Relaxed structures from a DFT study of Cu on Mo's site at the 1/2⟨111⟩ edge dislocation in Mo (Im-3m)

They can include metastable forms and reference structures, such as a clean host or a free molecule. Learned potentials proposed many of the starting structures, and made any amorphous part.

The defect in the dipole's cell (CuMo608), relaxed in PBEsol with the first 430 atoms held:
609
Lattice="39.4671 0 0 0.48 30.9928 -2.5555 0 0 7.6665" pbc="T T T"
Mo 0.737 15.525 -1.279
Mo 19.166 15.548 -1.276
Mo 3.352 15.666 -1.283
Mo 16.553 15.688 -1.271
Mo 5.978 15.79 -1.285
Mo 13.926 15.808 -1.269
Mo 8.623 15.868 -1.281
Mo 11.278 15.875 -1.274
Mo 19.305 20.083 -1.265
Mo 3.249 20.169 -1.292
Mo 16.651 20.191 -1.264
Mo 5.921 20.255 -1.288
Mo 8.605 20.305 -1.281
Mo 11.294 20.31 -1.274
Mo 13.979 20.27 -1.267
Mo 19.516 24.539 -1.283
Mo 3.116 24.606 -1.279
Mo 16.776 24.633 -1.279
Mo 5.853 24.684 -1.278
Mo 8.585 24.732 -1.278
Mo 11.314 24.739 -1.277
Mo 14.043 24.704 -1.277
Mo 19.711 28.874 -1.284
Mo 2.982 28.958 -1.275
Mo 16.897 29.002 -1.282
Mo 5.782 29.067 -1.276
Mo 8.563 29.141 -1.276
Mo 14.105 29.103 -1.283
Mo 11.332 29.156 -1.281
Mo 7.921 9.15 -0.061
Mo 0.536 0.027 -0.001
Mo 17.433 0.123 -0.001
Mo 3.369 0.162 -0.002
Mo 6.193 0.287 -0.003
Mo 14.602 0.259 -0.001
Mo 8.998 0.365 -0.001
Mo 11.792 0.355 -0.001
Mo 26 4.092 0.002
Mo 28.751 4.053 -0.001
Mo 31.499 4.063 -0.003
Mo 34.255 4.121 -0.004
Mo 23.237 4.174 0.003
Mo 37.024 4.211 -0.005
Mo 0.342 4.321 -0.009
Mo 20.457 4.281 0.006
Mo 3.151 4.448 -0.015
Mo 17.654 4.41 0.012
Mo 6.005 4.602 -0.018
Mo 14.806 4.567 0.015
Mo 11.882 4.737 0
Mo 8.942 4.756 -0.001
Mo 26.061 8.509 -0.007
Mo 28.769 8.474 -0.003
Mo 31.477 8.481 0.001
Mo 34.185 8.527 0.005
Mo 23.36 8.578 -0.009
Mo 36.887 8.604 0.007
Mo 20.668 8.673 -0.008
Mo 39.581 8.703 0.005
Mo 2.783 8.817 0
Mo 17.996 8.785 -0.003
Mo 15.368 8.926 0.015
Mo 5.402 8.957 -0.021
Mo 10.372 9.237 0.008
Mo 28.786 12.909 -0.006
Mo 31.459 12.915 0.003
Mo 26.12 12.958 -0.013
Mo 34.122 12.977 0.009
Mo 23.472 13.054 -0.015
Mo 36.768 13.08 0.011
Mo 20.845 13.179 -0.012
Mo 39.395 13.207 0.009
Mo 2.541 13.349 0.006
Mo 18.233 13.32 -0.008
Mo 5.145 13.5 0.004
Mo 15.631 13.474 -0.004
Mo 7.76 13.626 0.002
Mo 13.021 13.609 -0.001
Mo 10.391 13.67 0
Mo 20.969 17.727 0.007
Mo 2.426 17.883 -0.013
Mo 18.353 17.864 0.012
Mo 5.066 17.995 -0.012
Mo 15.719 17.981 0.014
Mo 7.724 18.072 -0.007
Mo 10.396 18.096 0.002
Mo 13.065 18.064 0.01
Mo 2.286 22.367 -0.008
Mo 15.813 22.448 0.007
Mo 18.508 22.36 0.006
Mo 4.986 22.452 -0.007
Mo 7.693 22.509 -0.004
Mo 10.401 22.529 0.001
Mo 13.109 22.507 0.004
Mo 2.124 26.756 0.004
Mo 18.688 26.756 -0.007
Mo 4.898 26.854 0.002
Mo 7.657 26.924 0.001
Mo 10.407 26.95 0
Mo 13.156 26.926 -0.003
Mo 15.914 26.857 -0.004
Mo 21.696 30.924 -0.001
Mo 12.836 9.119 0.058
Mo 4.847 6.682 1.25
Mo 7.726 6.818 1.226
Mo 22.242 2.038 1.281
Mo 38.969 2.127 1.272
Mo 19.421 2.17 1.283
Mo 2.33 2.26 1.269
Mo 16.58 2.319 1.285
Mo 5.179 2.408 1.269
Mo 8.033 2.543 1.271
Mo 13.721 2.477 1.281
Mo 10.875 2.571 1.279
Mo 25.12 6.316 1.276
Mo 27.85 6.268 1.276
Mo 30.578 6.262 1.276
Mo 33.309 6.298 1.277
Mo 22.385 6.396 1.278
Mo 36.044 6.367 1.277
Mo 19.643 6.496 1.283
Mo 38.785 6.46 1.275
Mo 2.066 6.567 1.267
Mo 16.886 6.612 1.296
Mo 14.068 6.742 1.31
Mo 11.056 6.852 1.3
Mo 27.882 10.699 1.27
Mo 30.571 10.69 1.277
Mo 33.258 10.725 1.284
Mo 22.534 10.842 1.262
Mo 25.2 10.752 1.264
Mo 35.934 10.801 1.29
Mo 38.594 10.906 1.29
Mo 1.764 11.03 1.288
Mo 19.887 10.957 1.265
Mo 17.268 11.093 1.27
Mo 4.369 11.178 1.281
Mo 14.681 11.264 1.281
Mo 6.945 11.353 1.271
Mo 12.107 11.42 1.286
Mo 9.524 11.462 1.274
Mo 22.646 15.356 1.27
Mo 38.463 15.43 1.279
Mo 20.036 15.499 1.276
Mo 1.608 15.573 1.275
Mo 17.425 15.642 1.284
Mo 4.225 15.71 1.271
Mo 6.857 15.822 1.271
Mo 14.804 15.772 1.287
Mo 9.509 15.879 1.276
Mo 12.163 15.86 1.284
Mo 20.184 20.042 1.288
Mo 1.477 20.097 1.264
Mo 4.138 20.201 1.263
Mo 14.872 20.248 1.29
Mo 17.538 20.157 1.291
Mo 6.814 20.276 1.27
Mo 9.502 20.311 1.276
Mo 12.19 20.302 1.284
Mo 4.029 24.635 1.277
Mo 17.689 24.604 1.276
Mo 6.765 24.704 1.276
Mo 9.495 24.739 1.278
Mo 12.223 24.732 1.278
Mo 14.953 24.684 1.278
Mo 20.653 28.828 1.27
Mo 1.106 28.876 1.282
Mo 3.917 28.997 1.28
Mo 17.833 28.961 1.272
Mo 6.712 29.097 1.28
Mo 12.255 29.145 1.275
Mo 15.033 29.074 1.272
Mo 9.486 29.154 1.278
Mo 37.95 4.246 2.55
Mo 1.275 4.361 2.545
Mo 4.096 4.495 2.539
Mo 6.971 4.659 2.537
Mo 26.964 8.493 2.55
Mo 21.564 8.639 2.547
Mo 24.26 8.552 2.547
Mo 6.254 9.014 2.521
Mo 8.748 9.203 2.507
Mo 27.007 12.936 2.544
Mo 24.353 13.019 2.54
Mo 21.718 13.135 2.542
Mo 19.102 13.271 2.546
Mo 0.676 17.796 2.544
Mo 3.303 17.923 2.542
Mo 5.95 18.025 2.544
Mo 3.185 22.398 2.547
Mo 5.887 22.475 2.549
Mo 19.617 26.718 2.547
Mo 1.48 0.072 2.554
Mo 18.378 0.075 2.554
Mo 4.312 0.206 2.554
Mo 15.544 0.216 2.554
Mo 7.13 0.321 2.553
Mo 12.727 0.331 2.556
Mo 9.93 0.373 2.554
Mo 24.16 4.143 2.558
Mo 26.917 4.074 2.557
Mo 29.666 4.051 2.554
Mo 32.417 4.078 2.552
Mo 35.176 4.148 2.552
Mo 21.386 4.243 2.561
Mo 18.592 4.365 2.566
Mo 15.761 4.51 2.57
Mo 12.871 4.684 2.567
Mo 9.923 4.78 2.555
Mo 29.671 8.472 2.554
Mo 32.38 8.492 2.558
Mo 35.087 8.55 2.561
Mo 37.787 8.635 2.562
Mo 1.008 8.739 2.56
Mo 18.882 8.746 2.551
Mo 3.665 8.86 2.552
Mo 16.235 8.876 2.562
Mo 13.665 9.045 2.599
Mo 11.18 9.222 2.593
Mo 29.677 12.905 2.552
Mo 32.348 12.93 2.561
Mo 35.006 13.008 2.566
Mo 37.646 13.12 2.566
Mo 0.801 13.253 2.564
Mo 3.409 13.399 2.561
Mo 16.498 13.422 2.551
Mo 6.015 13.547 2.559
Mo 13.892 13.569 2.553
Mo 8.635 13.652 2.557
Mo 11.269 13.661 2.556
Mo 21.838 17.679 2.562
Mo 19.227 17.82 2.566
Mo 16.6 17.945 2.569
Mo 13.952 18.041 2.567
Mo 8.614 18.086 2.55
Mo 11.287 18.092 2.56
Mo 19.405 22.326 2.561
Mo 16.712 22.421 2.562
Mo 8.596 22.52 2.553
Mo 11.304 22.526 2.557
Mo 14.012 22.491 2.56
Mo 3.05 26.791 2.558
Mo 16.837 26.826 2.55
Mo 5.819 26.882 2.557
Mo 8.574 26.938 2.556
Mo 11.323 26.948 2.554
Mo 14.074 26.907 2.552
Mo 39.539 30.976 2.555
Mo 23.177 1.997 3.836
Mo 37.092 2.045 3.829
Mo 20.364 2.124 3.837
Mo 0.443 2.17 3.827
Mo 3.277 2.308 3.824
Mo 17.53 2.267 3.84
Mo 14.674 2.425 3.839
Mo 6.132 2.458 3.825
Mo 8.98 2.568 3.826
Mo 11.822 2.555 3.837
Mo 26.031 6.296 3.831
Mo 28.759 6.262 3.831
Mo 31.488 6.269 3.831
Mo 34.22 6.318 3.832
Mo 23.297 6.366 3.832
Mo 36.957 6.397 3.832
Mo 0.233 6.494 3.828
Mo 20.558 6.461 3.835
Mo 2.987 6.605 3.816
Mo 17.809 6.572 3.845
Mo 5.788 6.724 3.801
Mo 8.73 6.847 3.791
Mo 26.093 10.73 3.821
Mo 28.778 10.691 3.827
Mo 31.467 10.697 3.834
Mo 34.152 10.747 3.842
Mo 23.421 10.809 3.817
Mo 36.823 10.834 3.845
Mo 20.767 10.916 3.819
Mo 39.476 10.945 3.845
Mo 18.138 11.045 3.824
Mo 2.636 11.076 3.842
Mo 5.231 11.236 3.833
Mo 15.54 11.203 3.832
Mo 7.805 11.399 3.826
Mo 12.967 11.376 3.841
Mo 10.387 11.468 3.835
Mo 23.518 15.311 3.824
Mo 20.905 15.451 3.829
Mo 39.334 15.478 3.833
Mo 2.48 15.62 3.828
Mo 18.296 15.595 3.837
Mo 15.679 15.732 3.841
Mo 5.101 15.752 3.825
Mo 7.739 15.848 3.828
Mo 13.045 15.837 3.841
Mo 10.394 15.881 3.835
Mo 2.362 20.134 3.819
Mo 18.423 20.121 3.846
Mo 5.028 20.23 3.821
Mo 15.762 20.221 3.846
Mo 7.709 20.293 3.827
Mo 10.398 20.313 3.834
Mo 13.085 20.288 3.841
Mo 2.202 24.575 3.833
Mo 18.602 24.572 3.83
Mo 4.942 24.661 3.832
Mo 7.675 24.72 3.832
Mo 10.405 24.741 3.833
Mo 13.133 24.72 3.833
Mo 15.864 24.66 3.832
Mo 2.045 28.918 3.836
Mo 18.771 28.919 3.827
Mo 4.851 29.034 3.835
Mo 15.964 29.04 3.828
Mo 7.638 29.122 3.835
Mo 13.179 29.128 3.829
Mo 10.409 29.159 3.832
Mo 15.018 6.695 3.86
Mo 12.106 6.833 3.881
Mo 19.324 0.027 5.11
Mo 2.425 0.117 5.11
Mo 5.254 0.248 5.109
Mo 16.488 0.17 5.109
Mo 8.065 0.348 5.109
Mo 13.663 0.298 5.111
Mo 10.86 0.369 5.109
Mo 25.081 4.116 5.113
Mo 27.834 4.061 5.111
Mo 30.582 4.054 5.108
Mo 33.335 4.097 5.107
Mo 22.313 4.207 5.115
Mo 36.099 4.179 5.106
Mo 19.526 4.322 5.119
Mo 38.878 4.283 5.103
Mo 2.211 4.403 5.099
Mo 5.047 4.546 5.093
Mo 16.71 4.458 5.126
Mo 13.843 4.626 5.127
Mo 7.948 4.712 5.099
Mo 10.895 4.772 5.108
Mo 25.16 8.528 5.103
Mo 27.866 8.482 5.106
Mo 30.574 8.474 5.11
Mo 33.283 8.508 5.114
Mo 22.462 8.607 5.102
Mo 35.988 8.576 5.117
Mo 19.774 8.708 5.104
Mo 38.685 8.668 5.117
Mo 1.898 8.776 5.114
Mo 17.114 8.829 5.112
Mo 4.54 8.907 5.101
Mo 14.512 8.981 5.139
Mo 7.095 9.082 5.061
Mo 9.574 9.234 5.087
Mo 27.895 12.919 5.101
Mo 30.568 12.907 5.111
Mo 25.235 12.986 5.096
Mo 33.236 12.951 5.118
Mo 35.888 13.042 5.121
Mo 22.594 13.093 5.096
Mo 19.972 13.224 5.099
Mo 38.521 13.163 5.121
Mo 1.672 13.3 5.119
Mo 4.277 13.45 5.115
Mo 17.365 13.37 5.104
Mo 14.762 13.523 5.107
Mo 6.886 13.59 5.114
Mo 12.146 13.64 5.111
Mo 9.513 13.667 5.112
Mo 1.55 17.84 5.099
Mo 20.099 17.774 5.12
Mo 17.478 17.906 5.124
Mo 4.184 17.96 5.098
Mo 14.837 18.013 5.123
Mo 6.836 18.051 5.101
Mo 9.504 18.094 5.109
Mo 12.177 18.081 5.118
Mo 4.085 22.426 5.103
Mo 17.611 22.392 5.118
Mo 6.79 22.494 5.105
Mo 9.499 22.527 5.11
Mo 12.207 22.519 5.113
Mo 14.913 22.471 5.117
Mo 3.974 26.824 5.113
Mo 17.761 26.792 5.105
Mo 6.739 26.905 5.112
Mo 9.491 26.947 5.111
Mo 12.239 26.94 5.108
Mo 14.993 26.884 5.107
Mo 20.75 30.972 5.11
Mo 12.011 9.179 5.168
Mo 6.746 6.771 6.35
Mo 21.304 2.08 6.392
Mo 38.03 2.085 6.383
Mo 1.385 2.214 6.382
Mo 18.477 2.218 6.394
Mo 4.227 2.357 6.38
Mo 15.628 2.372 6.396
Mo 7.084 2.505 6.384
Mo 12.77 2.521 6.391
Mo 9.927 2.575 6.386
Mo 24.209 6.34 6.387
Mo 26.94 6.28 6.386
Mo 29.668 6.26 6.387
Mo 32.398 6.281 6.387
Mo 35.132 6.341 6.387
Mo 21.472 6.427 6.389
Mo 37.871 6.428 6.387
Mo 1.149 6.53 6.381
Mo 18.727 6.533 6.397
Mo 3.913 6.644 6.367
Mo 15.956 6.653 6.412
Mo 13.098 6.794 6.433
Mo 9.837 6.851 6.375
Mo 26.987 10.712 6.378
Mo 29.674 10.688 6.385
Mo 32.363 10.709 6.392
Mo 24.31 10.779 6.374
Mo 35.044 10.772 6.399
Mo 21.649 10.878 6.373
Mo 37.71 10.868 6.401
Mo 0.888 10.987 6.401
Mo 19.011 11 6.377
Mo 3.505 11.125 6.396
Mo 16.403 11.146 6.383
Mo 6.089 11.297 6.385
Mo 13.826 11.325 6.396
Mo 8.665 11.438 6.381
Mo 11.248 11.452 6.396
Mo 21.775 15.403 6.383
Mo 37.592 15.383 6.391
Mo 29.687 19.548 -1.274
Mo 27.106 19.626 -1.282
Mo 32.254 19.62 -1.267
Mo 24.53 19.794 -1.276
Mo 34.841 19.763 -1.272
Mo 37.437 19.924 -1.286
Mo 21.932 19.951 -1.27
Mo 0.597 20.057 -1.291
Mo 27.957 24.16 -1.335
Mo 25.052 24.3 -1.304
Mo 22.265 24.427 -1.295
Mo 37.089 24.395 -1.263
Mo 39.84 24.509 -1.274
Mo 28.255 28.429 -1.299
Mo 31.099 28.421 -1.283
Mo 33.933 28.531 -1.283
Mo 25.404 28.57 -1.289
Mo 22.547 28.731 -1.287
Mo 36.797 28.694 -1.273
Mo 39.631 28.832 -1.274
Mo 31.355 24.124 -1.217
Mo 34.29 24.271 -1.241
Mo 26.183 17.434 0.005
Mo 28.804 17.351 0.003
Mo 31.433 17.36 0.003
Mo 34.052 17.46 -0.003
Mo 23.574 17.575 0.004
Mo 36.661 17.603 -0.005
Mo 39.271 17.749 -0.01
Mo 28.885 21.785 -0.028
Mo 26.396 21.946 -0.036
Mo 33.822 21.987 0.042
Mo 23.831 22.12 -0.008
Mo 36.411 22.139 0.005
Mo 21.188 22.252 0.002
Mo 39.066 22.262 -0.005
Mo 30.147 26.208 -0.019
Mo 27.203 26.304 -0.019
Mo 33.102 26.328 0.003
Mo 24.313 26.488 -0.018
Mo 35.979 26.506 0.011
Mo 21.484 26.634 -0.013
Mo 38.8 26.641 0.008
Mo 30.144 30.617 -0.009
Mo 27.347 30.669 -0.006
Mo 32.944 30.679 -0.007
Mo 24.532 30.782 -0.002
Mo 35.761 30.794 -0.004
Mo 38.595 30.931 -0.002
Mo 31.329 21.795 0.072
Mo 29.015 24.14 1.245
Mo 26.007 24.252 1.236
Mo 30.586 1.846 1.272
Mo 25.041 1.925 1.278
Mo 27.82 1.853 1.277
Mo 33.36 1.902 1.272
Mo 36.156 2.005 1.273
Mo 27.911 15.143 1.273
Mo 30.564 15.13 1.279
Mo 25.27 15.229 1.268
Mo 33.211 15.184 1.285
Mo 35.844 15.293 1.284
Mo 27.972 19.596 1.279
Mo 30.543 19.561 1.297
Mo 25.388 19.73 1.274
Mo 33.123 19.654 1.291
Mo 35.702 19.823 1.277
Mo 22.801 19.902 1.284
Mo 38.309 19.971 1.267
Mo 32.337 24.189 1.347
Mo 35.229 24.317 1.301
Mo 23.186 24.384 1.258
Mo 38.008 24.436 1.289
Mo 1.289 24.542 1.278
Mo 20.431 24.503 1.27
Mo 29.192 28.425 1.255
Mo 26.363 28.514 1.267
Mo 32.047 28.459 1.271
Mo 34.893 28.59 1.279
Mo 23.496 28.679 1.267
Mo 37.743 28.742 1.282
Mo 37.53 17.652 2.549
Mo 27.224 21.881 2.503
Mo 24.695 22.066 2.54
Mo 0.492 22.299 2.548
Mo 31.153 26.304 2.499
Mo 25.269 26.429 2.534
Mo 22.424 26.587 2.541
Mo 28.283 30.643 2.55
Mo 29.681 17.345 2.56
Mo 27.056 17.398 2.56
Mo 32.308 17.385 2.557
Mo 24.441 17.522 2.56
Mo 34.923 17.504 2.552
Mo 29.675 21.869 2.587
Mo 32.151 21.859 2.628
Mo 34.674 22.038 2.581
Mo 22.074 22.213 2.557
Mo 37.29 22.185 2.556
Mo 28.21 26.254 2.556
Mo 34.074 26.398 2.568
Mo 36.923 26.554 2.567
Mo 39.733 26.682 2.562
Mo 31.075 30.629 2.55
Mo 25.473 30.737 2.552
Mo 33.88 30.712 2.551
Mo 36.706 30.84 2.552
Mo 22.643 30.875 2.555
Cu 30.468 24.161 3.748
Mo 28.744 1.843 3.831
Mo 25.972 1.893 3.833
Mo 31.51 1.859 3.827
Mo 34.292 1.934 3.829
Mo 28.795 15.13 3.829
Mo 31.447 15.139 3.837
Mo 26.148 15.194 3.825
Mo 34.091 15.216 3.84
Mo 36.718 15.337 3.838
Mo 28.831 19.581 3.83
Mo 26.244 19.668 3.828
Mo 33.982 19.703 3.841
Mo 23.667 19.849 3.837
Mo 36.568 19.874 3.829
Mo 21.06 19.998 3.843
Mo 39.185 20.015 3.821
Mo 26.971 24.193 3.78
Mo 24.128 24.346 3.807
Mo 21.346 24.464 3.823
Mo 38.927 24.472 3.838
Mo 30.146 28.416 3.823
Mo 27.306 28.473 3.815
Mo 32.993 28.495 3.837
Mo 24.449 28.625 3.822
Mo 35.847 28.643 3.837
Mo 21.599 28.78 3.825
Mo 38.689 28.788 3.837
Mo 31.4 19.598 3.852
Mo 33.354 24.217 3.877
Mo 36.16 24.358 3.855
Mo 30.558 17.347 5.111
Mo 27.93 17.367 5.114
Mo 33.181 17.42 5.11
Mo 25.312 17.477 5.115
Mo 22.706 17.626 5.116
Mo 35.793 17.551 5.107
Mo 38.4 17.702 5.103
Mo 28.053 21.799 5.079
Mo 30.512 21.878 5.135
Mo 25.555 22.012 5.085
Mo 35.543 22.088 5.125
Mo 22.958 22.169 5.108
Mo 38.179 22.226 5.107
Mo 1.389 22.334 5.104
Mo 20.298 22.29 5.116
Mo 29.167 26.217 5.106
Mo 32.092 26.257 5.088
Mo 26.232 26.37 5.086
Mo 23.366 26.539 5.093
Mo 35.028 26.452 5.124
Mo 37.862 26.598 5.12
Mo 1.196 26.72 5.116
Mo 20.548 26.677 5.1
Mo 29.216 30.621 5.103
Mo 26.415 30.696 5.107
Mo 32.007 30.65 5.105
Mo 23.588 30.828 5.11
Mo 34.822 30.751 5.107
Mo 37.649 30.884 5.109
Mo 32.993 21.913 5.178
Mo 29.665 1.841 6.385
Mo 26.896 1.871 6.389
Mo 32.435 1.877 6.383
Mo 24.112 1.958 6.39
Mo 35.222 1.967 6.385
Mo 29.679 15.126 6.388
Mo 27.029 15.166 6.381
Mo 32.33 15.157 6.394
Mo 24.394 15.267 6.38
Mo 34.969 15.253 6.396
